Relaxed surfaces of InRh6Al4Sn (Immm)

Miller indices refer to the conventional cell with roughly a = 5.9 Å, b = 3.0 Å, c = 39.5 Å. A slab's termination, or an adsorbate's site, needn't be the most stable one. Unless it was free, the lattice is the bulk crystal's, which may come from another functional.

A (001) slab with CO added as an adsorbate (16 Al, 1 C, 4 In, 1 O, 24 Rh and 4 Sn atoms), relaxed in RPBE with the first 38 atoms held:
50
Lattice="5.9851 0 0 0 6.0931 0 0 0 34.3712" pbc="T T F"
In 0 0.005 6.172
In 2.993 3.052 6.172
Rh 1.495 1.527 7.896
Rh 4.49 1.527 7.896
Rh 1.497 4.574 7.897
Rh 4.488 4.574 7.897
Al 2.993 0.006 9.237
Al 0 3.052 9.237
Al 0 0.002 9.335
Al 2.993 3.049 9.334
Rh 1.497 1.527 10.87
Rh 4.488 1.527 10.87
Rh 1.5 4.574 10.87
Rh 4.485 4.574 10.87
Al 0 0.001 12.374
Al 2.993 0.005 12.389
Al 2.993 3.048 12.404
Al 0 3.052 12.361
Rh 1.487 1.525 13.878
Rh 4.498 1.525 13.878
Rh 1.489 4.573 13.879
Rh 4.496 4.573 13.879
Sn 0 0.001 15.688
Sn 0 3.048 15.68
Sn 2.993 1.522 16.183
Sn 2.993 4.568 16.191
Rh 1.504 3.044 17.992
Rh 4.481 3.044 17.992
Rh 1.506 6.091 17.994
Rh 4.479 6.091 17.994
Al 0 1.519 19.482
Al 2.993 1.523 19.497
Al 0 4.569 19.468
Al 2.993 4.564 19.51
Rh 1.493 3.043 21.001
Rh 4.492 3.043 21.001
Rh 1.495 6.089 21.001
Rh 4.49 6.089 21.001
Al 2.966 1.51 22.525
Al 0.009 4.597 22.522
Al 0.033 1.484 22.596
Al 2.99 4.57 22.599
Rh 4.509 3.021 23.863
Rh 4.496 0.025 23.962
Rh 1.467 3.038 23.956
Rh 1.57 6.014 24.231
In 3.106 1.89 25.765
In 5.645 4.437 25.754
C 2.127 5.495 25.955
O 2.434 5.185 27.057

A (001) slab with CO added as an adsorbate (16 Al, 1 C, 4 In, 1 O, 24 Rh and 4 Sn atoms), relaxed in RPBE with the first 38 atoms held:
50
Lattice="5.9851 0 0 0 6.0931 0 0 0 34.3712" pbc="T T F"
In 0 0.005 6.172
In 2.993 3.052 6.172
Rh 1.495 1.527 7.896
Rh 4.49 1.527 7.896
Rh 1.497 4.574 7.897
Rh 4.488 4.574 7.897
Al 2.993 0.006 9.237
Al 0 3.052 9.237
Al 0 0.002 9.335
Al 2.993 3.049 9.334
Rh 1.497 1.527 10.87
Rh 4.488 1.527 10.87
Rh 1.5 4.574 10.87
Rh 4.485 4.574 10.87
Al 0 0.001 12.374
Al 2.993 0.005 12.389
Al 2.993 3.048 12.404
Al 0 3.052 12.361
Rh 1.487 1.525 13.878
Rh 4.498 1.525 13.878
Rh 1.489 4.573 13.879
Rh 4.496 4.573 13.879
Sn 0 0.001 15.688
Sn 0 3.048 15.68
Sn 2.993 1.522 16.183
Sn 2.993 4.568 16.191
Rh 1.504 3.044 17.992
Rh 4.481 3.044 17.992
Rh 1.506 6.091 17.994
Rh 4.479 6.091 17.994
Al 0 1.519 19.482
Al 2.993 1.523 19.497
Al 0 4.569 19.468
Al 2.993 4.564 19.51
Rh 1.493 3.043 21.001
Rh 4.492 3.043 21.001
Rh 1.495 6.089 21.001
Rh 4.49 6.089 21.001
Al 0 1.518 22.495
Al 2.993 1.521 22.537
Al 0 4.567 22.548
Al 2.993 4.566 22.605
Rh 1.467 0.038 24.027
Rh 4.519 0.038 24.027
Rh 1.466 3 24.027
Rh 4.52 3 24.027
C 0 1.52 24.904
In 0.001 4.567 25.833
In 2.993 1.518 25.865
O 0 1.52 26.152

A (001) slab (16 Al, 4 In, 24 Rh and 4 Sn atoms), relaxed in RPBE with the first 38 atoms held:
48
Lattice="5.9851 0 0 0 6.0931 0 0 0 34.3712" pbc="T T F"
In 0 0.005 6.172
In 2.993 3.052 6.172
Rh 1.495 1.527 7.896
Rh 4.49 1.527 7.896
Rh 1.497 4.574 7.897
Rh 4.488 4.574 7.897
Al 2.993 0.006 9.237
Al 0 3.052 9.237
Al 0 0.002 9.335
Al 2.993 3.049 9.334
Rh 1.497 1.527 10.87
Rh 4.488 1.527 10.87
Rh 1.5 4.574 10.87
Rh 4.485 4.574 10.87
Al 0 0.001 12.374
Al 2.993 0.005 12.389
Al 2.993 3.048 12.404
Al 0 3.052 12.361
Rh 1.487 1.525 13.878
Rh 4.498 1.525 13.878
Rh 1.489 4.573 13.879
Rh 4.496 4.573 13.879
Sn 0 0.001 15.688
Sn 0 3.048 15.68
Sn 2.993 1.522 16.183
Sn 2.993 4.568 16.191
Rh 1.504 3.044 17.992
Rh 4.481 3.044 17.992
Rh 1.506 6.091 17.994
Rh 4.479 6.091 17.994
Al 0 1.519 19.482
Al 2.993 1.523 19.497
Al 0 4.569 19.468
Al 2.993 4.564 19.51
Rh 1.493 3.043 21.001
Rh 4.492 3.043 21.001
Rh 1.495 6.089 21.001
Rh 4.49 6.089 21.001
Al 2.992 1.522 22.539
Al 0 4.569 22.539
Al 0 1.518 22.64
Al 2.993 4.565 22.636
Rh 1.496 3.044 23.972
Rh 4.489 3.044 23.973
Rh 1.498 6.089 23.974
Rh 4.487 6.09 23.973
In 2.992 1.519 25.693
In 0.001 4.566 25.693
